Relaxed surfaces of CsCuTiSeS2 (C2221)

Miller indices refer to the conventional cell with roughly a = 9.8 Å, b = 11.6 Å, c = 5.7 Å. A slab's termination, or an adsorbate's site, needn't be the most stable one. Unless it was free, the lattice is the bulk crystal's, which may come from another functional.

A (110) slab (4 Cs, 4 Cu, 8 S, 4 Se and 4 Ti atoms), relaxed in r2SCAN+rVV10:
24
Lattice="5.6427 0 0 0 7.5882 0 0 0 29.5096" pbc="T T F"
S 1.34 0.801 8.184
Cs 1.455 4.49 8.662
S 4.295 2.678 9.845
Ti 5.636 0.924 9.913
Cu 2.811 0.961 9.892
Se 4.224 6.474 10.065
Se 1.399 1.104 11.962
Cu 0 6.631 12.132
Ti 2.82 6.672 12.104
S 1.478 4.924 12.271
Cs 4.228 3.014 13.55
S 4.171 6.821 13.842
S 1.35 2.195 15.668
Cs 1.407 6.002 15.96
S 4.299 4.091 17.239
Ti 5.642 2.343 17.406
Cu 2.821 2.384 17.378
Se 4.221 0.323 17.547
Se 1.402 2.541 19.445
Ti 2.815 0.503 19.597
Cu 5.632 0.467 19.617
S 1.473 6.337 19.665
Cs 4.276 4.525 20.848
S 4.162 0.626 21.325

A (010) slab (4 Cs, 4 Cu, 8 S, 4 Se and 4 Ti atoms), relaxed in r2SCAN+rVV10:
24
Lattice="5.6427 0 0 0 9.6696 0 0 0 26.0581" pbc="T T F"
Cs 4.232 0 8.397
Se 4.232 4.835 8.588
S 1.458 2.113 8.881
S 1.364 7.557 8.881
Ti 2.81 3.413 10.045
Ti 0.011 6.257 10.045
Cu 5.633 3.37 10.071
Cu 2.831 6.3 10.071
S 4.153 2.194 11.316
S 4.311 7.476 11.316
Se 1.411 4.835 11.514
Cs 1.411 0 12.078
Cs 4.232 4.835 13.98
Se 4.232 0 14.544
S 1.331 2.641 14.742
S 1.49 7.029 14.742
Ti 5.631 1.422 16.013
Cu 2.812 1.465 15.987
Cu 0.009 8.205 15.987
Ti 2.833 8.248 16.013
S 4.279 2.722 17.177
S 4.185 6.948 17.177
Se 1.411 0 17.47
Cs 1.411 4.835 17.661

A (111) slab (6 Cs, 6 Cu, 12 S, 6 Se and 6 Ti atoms), relaxed in r2SCAN+rVV10 with the first 14 atoms held:
36
Lattice="7.5882 0 0 1.4271 9.3479 0 0 0 29.6234" pbc="T T F"
Se 7.889 6.051 12.436
S 4.075 5.821 12.689
S 4.941 0.197 13.409
Se 2.554 9.239 13.561
Ti 2.334 6.77 13.66
Ti 6.681 0.875 14.586
S 6.842 3.076 14.609
Cs 3.032 2.85 14.859
Cs 5.983 6.498 15.636
S 2.173 6.195 15.786
Cu 2.363 8.445 15.931
Cu 6.652 2.606 16.814
Se 6.461 0.109 16.935
S 4.075 9.228 17.187
S 2.247 2.573 7.61
S 7.074 5.161 8.895
Ti 1.535 3.862 9.127
Se 2.849 5.98 9.296
Cs 4.253 9.217 9.704
Ti 8.25 6.699 10.041
S 7.971 8.906 10.016
Cs 5.565 2.963 11.037
S 1.793 2.856 11.16
Cu 2.364 5.007 11.52
Cu 8.013 8.513 12.252
S 4.885 3.594 17.899
Ti 0.902 0.785 18.155
Se 1.038 3.274 18.196
Cs 2.911 6.278 19.096
Ti 6.551 4.258 19.164
S 6.772 6.541 19.312
Cs 4.555 0.594 20.014
S 0.754 0.143 20.309
Cu 0.406 2.297 20.344
Cu 6.812 5.658 21.264
Se 6.374 3.446 21.551

A (221) slab (8 Cs, 8 Cu, 16 S, 8 Se and 8 Ti atoms), relaxed in r2SCAN+rVV10 with the first 16 atoms held:
48
Lattice="7.5882 0 0 1.4271 13.5243 0 0 0 29.7645" pbc="T T F"
Cs 3.032 7.267 12.485
S 2.647 0.532 12.559
Ti 6.681 5.313 12.884
Ti 0.907 1.75 13.16
Cu 6.652 7.687 14.409
Cu 0.936 4.085 14.744
Cs 4.556 2.15 15.113
S 4.941 8.991 15.109
S 6.842 12.106 15.283
S 0.746 1.915 15.355
Se 6.461 5.373 15.354
Se 1.127 8.753 15.354
Cs 3.032 11.976 15.595
S 2.647 5.24 15.668
Ti 6.681 10.022 15.993
Ti 0.907 6.459 16.269
Cu 7.95 11.673 8.789
Cs 6.14 6.491 8.896
S 6.395 13.187 8.942
S 6.924 2.818 9.011
Se 8.043 9.407 9.137
Se 2.533 12.765 9.154
Cs 3.062 2.398 9.494
Ti 6.774 0.686 9.681
S 4.102 9.074 9.679
Ti 2.411 10.376 10.094
Cu 6.691 3.021 11.254
Cu 2.358 12.865 11.631
S 4.953 4.312 11.949
Cs 6.054 10.944 11.879
Se 6.487 0.718 12.188
S 6.875 7.389 12.197
Se 1.145 4.067 12.259
S 2.203 10.719 12.333
Cu 6.633 12.44 17.468
Cu 8.464 8.804 17.941
Cs 4.489 7.05 18.125
Se 8.798 13.31 18.269
S 3.698 0.368 18.393
S 0.716 6.597 18.471
Se 6.385 10.121 18.451
Cs 1.401 3.061 18.612
S 2.474 9.919 19.113
Ti 8.349 11.225 19.425
Ti 5.494 0.469 19.686
S 6.031 2.422 20.704
S 7.414 12.262 21.338
Cu 6.566 0.74 21.946

A (021) slab (6 Cs, 6 Cu, 12 S, 6 Se and 6 Ti atoms), relaxed in r2SCAN+rVV10 with the first 16 atoms held:
36
Lattice="9.4563 0 0 -4.5124 8.3102 0 0 0 28.4715" pbc="T T F"
S 1.859 7.619 12.16
S -0.94 3.086 12.251
Ti -1.873 5.084 12.364
Cu -0.394 7.57 12.364
S 5.383 4.95 12.478
S 3.087 1.263 12.569
Cs 2.129 4.359 14.08
Se 9.394 0.037 14.395
Ti 2.411 0.222 14.395
Cu 5.876 6.046 14.395
Se -1.083 6.27 14.394
Cs 6.182 1.948 14.709
S 3.004 1.312 16.221
S 5.149 5.089 16.312
Cu 0.751 1.263 16.425
Ti 4.216 7.087 16.425
S 3.41 3.499 7.128
Cu 3.455 5.642 7.277
S 1.822 6.73 8.197
S -0.281 3.059 8.277
Ti 1.611 4.21 8.288
Cs 5.518 2.393 9.988
Se -1.198 6.333 10.329
Cu -0.192 3.995 10.351
Ti 1.263 6.404 10.433
Se 2.267 4.222 10.644
Cs 0.208 0.125 10.741
S -0.255 3.302 16.504
S 1.993 6.923 16.483
Cu 6.992 0.147 17.953
Cs -1.217 6.395 18.161
Se 9.424 0.022 18.424
Se 6.079 2.156 18.541
Ti -0.983 2.416 18.465
Cs 2.863 3.84 18.71
S -0.247 3.602 20.107

A (312) slab (12 Cs, 12 Cu, 24 S, 12 Se and 12 Ti atoms), relaxed in r2SCAN+rVV10 with the first 28 atoms held:
72
Lattice="9.4563 0 0 1.0767 16.1556 0 0 0 30.8171" pbc="T T F"
S 7.371 12.379 12.905
Cs 2.129 4.631 12.978
Cs 5.036 9.778 13.662
S 9.176 1.991 13.828
Se 7.103 15.964 14.103
S 1.859 8.22 14.175
Ti 9.577 16.086 14.242
Cu 9.062 8.034 14.272
Cu 5.876 5.502 14.456
S 4.237 13.433 14.46
Ti 6.438 13.606 14.486
Se 8.373 5.649 14.625
S 5.149 3.428 14.994
Cs 0.984 11.836 15.067
Cs 2.814 0.827 15.75
S 8.03 9.195 15.917
Se 4.882 7.013 16.192
Ti 7.355 7.135 16.331
S 10.17 15.425 16.263
Cu 7.917 15.238 16.361
S 2.015 4.482 16.549
Cu 4.731 12.707 16.545
Ti 4.216 4.655 16.575
Se 7.228 12.854 16.714
S 4.004 10.633 17.083
Cs 8.219 2.884 17.155
Cs 1.669 8.032 17.839
S 5.808 0.244 18.005
Cu 3.004 15.91 7.346
S 2.954 1.564 7.844
S 2.024 14.754 8.895
Ti 1.848 0.822 9.638
Cs 8.915 11.483 9.755
Se 9.039 1.684 10.017
S 7.645 14.925 10.123
Ti 9.756 15.469 10.307
Se 2.311 7.486 10.422
Cu 9.572 6.914 10.727
S 8.491 5.034 10.928
Cs 4.418 13.359 11.052
S 2.887 0.867 11.596
Cs 5.971 2.674 11.591
S 2.042 11.001 11.774
Se 8.311 8.679 11.95
Cu 0.661 0.911 12.12
Ti 1.395 8.901 12.096
Cu 8.093 14.433 12.307
S 5.32 6.17 12.379
Ti 7.517 6.378 12.387
Se 1.098 14.641 12.485
S 7.905 6.471 18.371
Se 3.799 14.167 18.353
Ti 6.233 14.329 18.425
Cu 5.661 6.261 18.532
Cu 2.439 3.73 18.607
S 0.797 11.667 18.591
Ti 2.976 11.767 18.733
Se 4.954 3.871 18.822
Cs 6.944 10.061 19.273
S 1.778 1.727 19.52
Cs 10.088 14.926 19.794
Se 1.434 5.413 20.125
S 4.66 7.275 20.299
Cu 4.839 13.014 20.31
Ti 3.841 5.288 20.509
S 6.903 13.702 20.46
Se 3.713 11.123 20.911
Ti 1.564 3.217 21.159
Cs 4.972 0.875 21.254
S 3.606 3.831 22.39
S 9.504 2.769 22.757
Cu 1.849 3.54 23.639

A (101) slab (10 Cs, 10 Cu, 20 S, 10 Se and 10 Ti atoms), relaxed in r2SCAN+rVV10 with the first 28 atoms held:
60
Lattice="11.1956 0 0 0 11.697 0 0 0 30.0449" pbc="T T F"
Se 0.711 1.462 12.586
Se 6.309 4.387 12.586
Cs 0.711 7.763 12.586
Cs 6.309 9.782 12.586
Cu 2.691 0 13.064
Ti 8.249 5.848 13.087
S 9.999 4.615 13.626
S 4.465 1.233 13.735
S 3.977 7.082 13.873
S 9.638 10.464 13.983
Ti 0.193 0 14.521
Cu 5.751 5.848 14.544
Cs 7.731 1.915 15.022
Cs 2.133 3.934 15.022
Se 7.731 7.31 15.022
Se 2.133 10.235 15.022
Ti 4.073 0 15.524
Cu 9.711 5.848 15.5
S 5.823 10.464 16.062
S 0.289 7.082 16.172
S 10.997 1.233 16.31
S 5.462 4.615 16.419
Cu 1.575 0 16.981
Ti 7.213 5.848 16.958
Se 3.555 1.462 17.459
Se 9.153 4.387 17.459
Cs 3.555 7.763 17.459
Cs 9.153 9.782 17.459
Cu 10.585 0.844 7.13
S 8.553 0.221 7.388
S 0.586 1.361 8.861
Ti 9.539 0.384 9.39
Se 4.783 7.189 10.136
Cs 4.839 2.118 10.251
Cs 10.652 4.338 10.271
Se 10.567 10.059 10.304
Ti 1.145 11.681 10.675
Cu 6.71 6.263 10.944
S 8.372 1.301 11.039
S 3.052 10.696 11.039
S 8.694 7.098 11.295
S 2.588 4.484 11.572
Ti 4.271 5.834 12.026
Cu 9.911 11.654 12.1
Cu 5.551 11.654 17.945
Ti 11.191 5.834 18.019
S 1.678 4.484 18.473
S 6.768 7.098 18.75
S 7.089 1.301 19.006
S 1.214 10.696 19.006
Cu 8.751 6.263 19.101
Ti 3.121 11.681 19.37
Se 4.894 10.059 19.741
Cs 10.623 2.118 19.794
Cs 4.81 4.338 19.774
Se 10.679 7.189 19.909
Ti 5.923 0.384 20.655
S 3.68 1.361 21.183
S 6.908 0.221 22.657
Cu 4.877 0.844 22.915

A (132) slab (10 Cs, 10 Cu, 20 S, 10 Se and 10 Ti atoms), relaxed in r2SCAN+rVV10 with the first 24 atoms held:
60
Lattice="9.4563 0 0 3.7987 15.1708 0 0 0 28.8097" pbc="T T F"
S 5.225 4.915 12.639
Cs 11.125 10.343 12.7
Cs 7.073 12.834 12.66
S 9.251 3.073 12.821
Ti 0.728 1.179 13.465
S 2.929 1.337 13.538
Se 4.882 8.586 13.514
Cu 7.379 8.802 13.454
S 10.251 13.852 13.946
Ti 5.9 6.407 14.12
Se 8.373 6.585 14.07
Cu 12.504 13.954 14.13
Cs 6.182 2.336 14.924
Cs 2.129 4.827 14.885
S 4.079 12.079 14.863
S 8.106 10.237 15.045
Se 9.394 0.579 15.738
Cu 2.435 0.795 15.679
Ti 9.039 8.342 15.689
S 11.24 8.501 15.763
S 5.307 5.845 16.171
Ti 4.755 13.571 16.344
Se 7.228 13.748 16.295
Cu 7.56 5.947 16.355
S 5.538 0.693 7.572
S 11.119 9.437 8.337
Cu 9.35 13.873 8.372
S 8.877 1.883 8.984
Ti 7.11 0.575 9.155
Cu 11.807 11.232 9.398
Se 5.328 7.385 9.519
Ti 3.126 8.567 9.735
S 10.759 13.174 9.861
Cs 8.328 5.651 10.55
S 4.215 10.618 10.519
Cs 2.87 3.232 10.55
Cu 8.553 1.638 11.229
S 2.11 7.186 11.181
Ti 5.754 9.08 11.228
Se 6.083 1.264 11.309
S 7.879 9.565 11.361
Cu 4.292 6.799 11.764
Ti 10.947 14.376 11.933
Se 3.922 14.56 11.873
S 8.59 4.035 16.985
S 3.256 2.275 17.149
Cs 5.004 9.381 17.184
Cs 10.386 12.161 17.224
Cu 10.738 7.457 17.599
S 6.418 0.47 17.837
Ti 4.237 0.384 17.912
Se 8.309 7.706 17.944
S 4.15 12.921 18.375
Cu 6.192 13.649 18.603
Ti 9.275 5.411 18.652
Se 2.217 5.703 18.708
Cs 5.442 3.937 19.257
Cs 9.662 1.52 19.362
Se 7.303 14.966 20.102
S 8.515 4.73 20.544

A (132) slab (10 Cs, 10 Cu, 20 S, 10 Se and 10 Ti atoms), relaxed in r2SCAN+rVV10 with the first 24 atoms held:
60
Lattice="9.4563 0 0 3.7987 15.1708 0 0 0 28.8097" pbc="T T F"
S 5.225 4.915 12.639
Cs 11.125 10.343 12.7
Cs 7.073 12.834 12.66
S 9.251 3.073 12.821
Ti 0.728 1.179 13.465
S 2.929 1.337 13.538
Se 4.882 8.586 13.514
Cu 7.379 8.802 13.454
S 10.251 13.852 13.946
Ti 5.9 6.407 14.12
Se 8.373 6.585 14.07
Cu 12.504 13.954 14.13
Cs 6.182 2.336 14.924
Cs 2.129 4.827 14.885
S 4.079 12.079 14.863
S 8.106 10.237 15.045
Se 9.394 0.579 15.738
Cu 2.435 0.795 15.679
Ti 9.039 8.342 15.689
S 11.24 8.501 15.763
S 5.307 5.845 16.171
Ti 4.755 13.571 16.344
Se 7.228 13.748 16.295
Cu 7.56 5.947 16.355
S 5.465 0.72 7.626
S 11.112 9.441 8.346
Cu 9.313 13.891 8.402
S 8.853 1.897 8.984
Ti 7.083 0.587 9.168
Cu 11.803 11.238 9.402
Se 5.325 7.386 9.52
Ti 3.122 8.568 9.738
S 10.754 13.182 9.857
Cs 2.896 3.178 10.512
Cs 8.329 5.636 10.538
S 4.213 10.62 10.519
Cu 8.553 1.64 11.229
S 2.108 7.187 11.185
Ti 5.752 9.082 11.226
Se 6.088 1.274 11.335
S 7.878 9.565 11.361
Cu 4.29 6.798 11.763
Ti 10.948 14.38 11.93
Se 3.926 14.562 11.873
S 8.589 4.036 16.994
S 3.25 2.274 17.156
Cs 5.009 9.388 17.173
Cs 10.394 12.167 17.198
Cu 10.739 7.459 17.601
Ti 4.231 0.384 17.915
S 6.412 0.479 17.854
Se 8.308 7.708 17.946
S 4.149 12.923 18.377
Cu 6.193 13.645 18.604
Ti 9.271 5.415 18.655
Se 2.214 5.706 18.715
Cs 5.442 3.939 19.254
Cs 9.652 1.515 19.361
Se 7.294 14.965 20.106
S 8.515 4.732 20.548

A (311) slab (8 Cs, 8 Cu, 16 S, 8 Se and 8 Ti atoms), relaxed in r2SCAN+rVV10 with the first 21 atoms held:
48
Lattice="9.4563 0 0 3.8672 12.3978 0 0 0 28.983" pbc="T T F"
Ti 5.361 3.846 12.322
Se 7.835 3.811 12.503
S 5.346 10.102 12.627
Cs 7.68 7.476 13.289
Ti 8.5 1.582 13.365
S 1.245 1.446 13.475
Cu 3.654 5.662 13.644
S 10.858 5.872 13.634
Cs 8.365 12.159 13.759
S 10.775 9.452 14.36
Se 4.343 3.426 14.545
Cu 6.84 3.384 14.765
Ti 11.451 7.464 15.044
Se 4.468 7.43 15.225
S 7.567 1.323 15.349
Cs 4.313 11.094 16.011
Ti 5.133 5.201 16.087
S 7.334 5.065 16.197
Cu 9.744 9.281 16.366
S 7.491 9.491 16.356
Cs 1.131 3.38 16.481
Cu 5.566 9.177 8.241
S 8.189 1.885 8.841
S 3.753 10.199 8.898
S 7.292 9.102 9.533
Ti 8.974 0.05 9.684
Se 1.913 0.383 10.024
Ti 5.669 10.372 10.441
Cu 7.086 1.937 10.83
Cs 1.659 3.799 10.765
S 4.838 2.195 10.967
Cs 11.628 8.364 11.271
S 4.625 5.806 11.594
Se 11.646 12.149 11.829
Cu 4.653 12.184 12.126
S 3.482 0.74 16.876
Se 10.451 7.048 17.247
Cu 3.497 7.027 17.48
Ti 7.995 11.208 17.733
Se 10.526 11.028 17.966
S 4.191 4.951 18.057
Cs 6.04 2.129 18.641
S 4.022 8.744 18.845
Ti 11.282 8.828 18.836
Cs 7.117 7.37 19.186
Se 7.1 10.992 19.912
Cu 9.254 10.203 19.955
S 10.285 8.461 20.76

A (001) slab (8 Cs, 8 Cu, 16 S, 8 Se and 8 Ti atoms), relaxed in r2SCAN+rVV10 with the first 16 atoms held:
48
Lattice="9.6696 0 0 0 11.697 0 0 0 27.6655" pbc="T T F"
Ti 1.423 0 12.422
Cu 8.201 0 12.422
Cu 3.366 5.848 12.422
Ti 6.258 5.848 12.422
Se 0 1.462 13.833
Cs 4.835 1.915 13.833
S 7.498 4.615 13.77
Se 4.835 7.31 13.833
Cs 0 7.763 13.833
S 2.663 10.464 13.77
S 2.172 4.615 13.896
S 7.006 10.464 13.896
Cu 1.469 0 15.243
Ti 8.246 0 15.243
Ti 3.412 5.848 15.243
Cu 6.304 5.848 15.243
S 0.115 0.816 7.745
Se 4.62 7.124 8.116
Cs 0.025 7.692 8.225
S 1.908 4.433 8.279
Cu 1.454 2.327 8.651
Ti 3.286 5.718 9.501
Cu 5.936 6.277 9.789
Ti 9.498 0.558 9.899
S 7.55 1.313 10.679
S 2.008 1.409 10.743
S 2.113 7.016 10.923
Cs 4.843 9.707 10.856
Se 4.85 4.423 10.992
S 7.498 7.128 11.059
Se 0.092 10.122 11.134
Cs 9.619 4.228 11.216
Cs 4.885 10.077 16.449
Se 4.743 4.274 16.531
S 7.006 1.279 16.607
S 2.722 1.167 16.742
Se 9.655 10.272 16.673
Cs 9.661 3.858 16.81
S 2.826 7.257 16.922
S 6.954 7.162 16.986
Ti 5.007 6.406 17.767
Cu 8.568 0.428 17.877
Ti 1.548 11.566 18.165
Cu 3.38 8.175 19.014
Cs 4.81 1.843 19.441
S 2.927 10.282 19.386
Se 0.215 1.276 19.55
S 4.72 6.664 19.92

A (112) slab (10 Cs, 10 Cu, 20 S, 10 Se and 10 Ti atoms), relaxed in r2SCAN+rVV10 with the first 22 atoms held:
60
Lattice="7.5882 0 0 2.8543 15.9378 0 0 0 29.44" pbc="T T F"
Cs 7.411 13.094 12.647
Ti 6.681 1.026 12.691
Cu 8.079 9.028 12.678
S 3.601 12.761 12.705
S 6.842 3.132 13.334
Cs 3.032 2.843 13.511
Ti 2.334 6.943 13.467
Cu 3.79 14.879 13.48
S 6.368 9.675 14.009
Se 2.554 9.339 14.068
Se 9.316 15.566 14.728
S 5.502 15.275 14.906
Cu 6.652 2.058 15.317
S 2.173 5.791 15.344
Cs 5.983 6.124 15.286
Ti 8.108 9.994 15.329
S 8.269 12.099 15.973
Cu 2.363 7.909 16.118
Cs 4.459 11.811 16.149
Ti 3.761 15.911 16.106
S 4.941 2.705 16.647
Se 1.127 2.369 16.707
Ti 1.499 5.883 8.277
Cu 3.687 13.221 8.34
S 7.047 6.924 8.383
Cs 3.094 0.643 8.506
Se 3.012 7.592 8.968
Se 9.252 13.645 9.273
S 1.948 4.033 9.465
S 5.483 13.24 9.509
Ti 8.375 7.937 10.027
Cs 5.808 4.208 10.193
Cu 9.4 15.706 10.304
S 8.165 10.056 10.632
Cu 2.458 5.868 10.813
Ti 3.697 13.847 10.799
Cs 4.632 9.849 11.046
S 4.906 0.792 11.313
Se 1.073 0.332 11.374
Se 7.944 6.58 12.07
S 4.093 6.214 12.307
Se 7.893 8.575 17.319
S 4.024 8.085 17.673
Ti 6.64 2.852 18.026
Cu 8.115 11.063 17.959
S 3.78 14.745 17.968
Ti 2.309 9.047 18.712
Cs 3.016 4.729 18.76
Cu 0.883 0.818 18.926
S 6.96 4.823 19.094
Se 2.726 11.39 19.059
S 6.614 11.212 19.65
Se 6.284 1.294 19.834
Cu 7.809 3.115 20.327
Cs 5.829 7.926 20.622
S 1.86 1.801 20.651
Ti 8.566 10.929 20.747
Cs 6.393 14.515 20.705
S 1.704 8.552 20.832
S 8.729 12.281 22.37

A (421) slab (12 Cs, 12 Cu, 24 S, 12 Se and 12 Ti atoms), relaxed in r2SCAN+rVV10 with the first 35 atoms held:
72
Lattice="9.4563 0 0 0.5 16.246 0 0 0 31.2963" pbc="T T F"
S 8.713 6.242 12.72
Ti 6.278 10.188 12.798
S 8.479 10.073 12.929
Ti 8.729 0.022 13.468
Cs 2.276 8.459 13.491
Se 1.746 0.019 13.652
Se 2.121 12.204 13.652
Cs 1.591 3.763 13.813
Cu 4.618 12.199 13.876
S 4.769 2.24 14.422
Cu 7.022 2.035 14.467
S 4.686 5.891 14.538
S 5.346 10.265 14.797
Ti 2.911 14.212 14.875
S 5.112 14.096 15.007
Ti 5.361 4.046 15.545
Cs 8.365 12.483 15.569
Se 7.835 4.042 15.729
Se 8.21 16.227 15.729
Cs 7.68 7.787 15.89
Cu 1.251 16.223 15.953
Cu 3.654 6.058 16.544
S 1.402 6.264 16.499
S 1.319 9.914 16.615
S 1.978 14.289 16.875
Ti 8.5 1.989 16.952
S 1.245 1.874 17.084
Cs 4.498 0.26 17.646
Ti 1.994 8.069 17.622
Se 4.343 4.005 17.807
Se 4.468 8.066 17.807
Cu 6.84 4 18.03
Cs 4.313 11.81 17.967
Cu 9.744 10.082 18.621
S 7.491 10.287 18.576
Cu 8.862 6.963 8.095
S 5.944 9.661 8.251
S 7.222 5.776 8.933
Ti 6.778 8.083 9.472
Se 9.233 8.559 9.758
Cs 8.959 12.125 9.802
S 1.59 5.199 10.143
Cu 4.872 10.088 10.213
S 2.637 10.403 10.274
S 2.51 14.066 10.383
Ti 9.158 6.119 10.543
Ti 3.196 12.221 11.375
Se 5.672 12.209 11.53
Cs 5.488 4.354 11.574
Se 5.531 8.126 11.601
Cu 7.973 8.179 11.955
Cs 5.483 15.866 11.951
S 7.994 1.837 12.428
Cu 1.461 14.249 12.379
S 8.649 14.421 12.411
S 7.329 13.979 18.497
S 7.571 2.073 18.947
Ti 5.148 6.026 19.05
S 7.358 5.926 19.11
Cs 1.061 4.481 19.624
Ti 7.988 12.203 19.648
Se 0.994 8.047 19.873
Se 1.063 12.075 19.904
Cs 9.887 15.586 20.006
Cu 3.493 8.031 20.11
S 4.209 6.084 21.018
S 4.031 9.965 21.148
Ti 1.838 10.059 21.134
Cs 7.118 8.604 21.747
Se 7.094 12.344 21.837
Cu 9.252 11.589 22.007
S 0.845 10.024 23.096

A (130) slab (6 Cs, 6 Cu, 12 S, 6 Se and 6 Ti atoms), relaxed in r2SCAN+rVV10:
36
Lattice="5.6427 0 0 0 15.6392 0 0 0 27.8917" pbc="T T F"
S 1.337 2.152 8.29
Se 4.19 15.092 8.903
Ti 5.622 1.298 9.769
Cu 2.805 1.351 9.801
S 1.438 12.627 10.145
Cs 1.486 4.909 10.415
Cs 4.253 10.585 10.457
S 4.295 2.85 10.649
Cu 5.605 14.231 10.792
Ti 2.784 14.276 10.764
Se 1.373 0.451 11.658
S 1.384 8.565 11.69
S 4.133 13.582 12.387
Se 4.279 6.062 12.624
Ti 0.043 7.973 13.348
Cu 2.862 8.01 13.324
Cs 4.202 1.301 13.935
S 1.514 3.736 13.939
S 4.336 9.606 13.952
Cs 1.381 12.041 13.957
Ti 2.865 5.369 14.544
Cu 0.041 5.332 14.568
Se 1.457 7.281 15.268
S 1.311 15.399 15.505
S 4.206 4.777 16.202
Se 4.194 12.891 16.234
Ti 5.606 14.706 17.128
Cu 2.784 14.751 17.1
S 1.473 10.492 17.243
Cs 1.432 2.758 17.435
Cs 4.307 8.433 17.477
S 4.259 0.716 17.747
Ti 2.8 12.044 18.122
Cu 5.626 11.991 18.091
Se 1.369 13.89 18.989
S 4.158 11.19 19.602

A (401) slab (10 Cs, 10 Cu, 20 S, 10 Se and 10 Ti atoms), relaxed in r2SCAN+rVV10 with the first 28 atoms held:
60
Lattice="11.697 0 0 5.8485 12.2775 0 0 0 30.1146" pbc="T T F"
S 10.464 10.184 12.634
Cs 7.763 3.89 12.835
Se 13.159 3.89 12.835
S 16.312 9.874 13.036
Cu 11.697 8.359 13.151
Ti 11.697 2.033 13.588
S 7.082 0.383 13.695
Cs 3.934 6.484 13.946
Se 10.235 6.484 13.946
S 1.233 0.306 14.197
Ti 11.697 10.934 14.305
Cu 11.697 4.608 14.741
S 4.615 3.093 14.856
Cs 7.763 9.077 15.057
Se 13.159 9.077 15.057
S 10.464 2.783 15.258
Cu 5.848 1.268 15.373
Ti 11.697 7.22 15.81
S 7.082 5.57 15.918
Se 10.235 11.67 16.168
Cs 15.631 11.67 16.168
S 12.93 5.493 16.419
Ti 5.848 3.843 16.527
Cu 11.697 9.795 16.963
S 4.615 8.28 17.078
Cs 1.915 1.986 17.279
Se 7.31 1.986 17.279
S 10.464 7.97 17.48
Cu 5.057 8.608 8.762
S 16.262 10.711 9.075
S 1.059 1.953 9.167
Ti 11.686 0.258 9.986
S 10.39 4.866 10.45
S 5.779 7.414 10.406
Cu 11.635 3.021 10.833
Cs 13.308 10.735 10.773
Se 7.504 11.008 10.905
Ti 5.533 9.559 11.031
S 12.932 7.424 11.474
Se 10.221 1.189 11.754
Cs 3.818 1.303 11.989
Ti 11.658 5.711 12.027
Cu 5.869 11.691 12.614
Cu 5.852 6.471 17.617
S 7.12 10.844 17.946
Ti 5.825 0.149 18.058
Cs 9.584 4.652 18.314
Se 4.42 4.582 18.383
Ti 5.883 9.189 18.717
S 12.816 10.665 18.721
Cu 5.886 2.714 19.204
Cs 13.889 7.424 19.443
Se 7.267 7.216 19.531
S 4.511 0.962 19.607
Ti 5.91 5.278 20.311
Cs 9.446 10.052 20.408
Se 16.295 9.935 20.557
S 7.219 3.582 20.797
Cu 5.372 7.826 21.048
S 4.56 5.992 21.896

A (201) slab (6 Cs, 6 Cu, 12 S, 6 Se and 6 Ti atoms), relaxed in r2SCAN+rVV10 with the first 18 atoms held:
36
Lattice="9.4563 0 0 2.2219 9.1915 0 0 0 27.7898" pbc="T T F"
S 8.516 5.133 11.914
Cu 9.244 7.275 11.861
Cs 6.182 2.429 12.059
Se 2.284 7.38 12.059
S 3.004 0.795 12.205
Cu 0.751 0.591 12.257
S 5.383 5.806 13.667
Ti 7.583 5.969 13.732
Cs 2.129 4.113 13.895
Se 8.249 8.353 13.895
S 9.176 1.349 14.123
Ti 10.722 8.439 14.058
Cu 5.876 4.625 15.533
S 5.149 2.483 15.585
Se 8.373 4.73 15.731
Cs 5.036 8.97 15.731
Cu 9.062 7.133 15.928
S 1.859 7.336 15.876
S 2.455 7.717 8.287
Se 3.437 1.086 8.382
Cu 1.255 0.426 8.549
Cs 9.909 5.024 8.581
S 8.714 8.38 9.969
Ti 10.902 8.624 10.039
Se 9.425 1.78 10.185
Cs 5.458 6.958 10.209
Ti 2.514 2.009 10.371
S 3.154 4.095 10.582
Cs 8.362 1.355 17.528
Ti 4.352 3.294 17.456
Se 4.74 5.762 17.48
Ti 7.337 5.757 17.71
S 2.328 2.725 17.789
S 8.015 7.828 17.829
Cu 5.614 4.673 19.347
S 7.707 4.41 19.532
